Relaxed crystal structures

MgHg2Se3 (Cc), relaxed in r2SCAN+rVV10:
{"group": "Cc", "cell": {"a": 7.427, "b": 12.86, "c": 7.455, "beta": 109.66}, "sites": [["Hg", "4a", 0, 0.0825, 0], ["Hg", "4a", -0.0002, 0.2533, 0.5019], ["Mg", "4a", 0.4974, 0.0829, 0.4974], ["Se", "4a", 0.3646, 0.4149, 0.121], ["Se", "4a", 0.3809, 0.0767, 0.1329], ["Se", "4a", 0.3795, 0.2454, 0.6227]]}
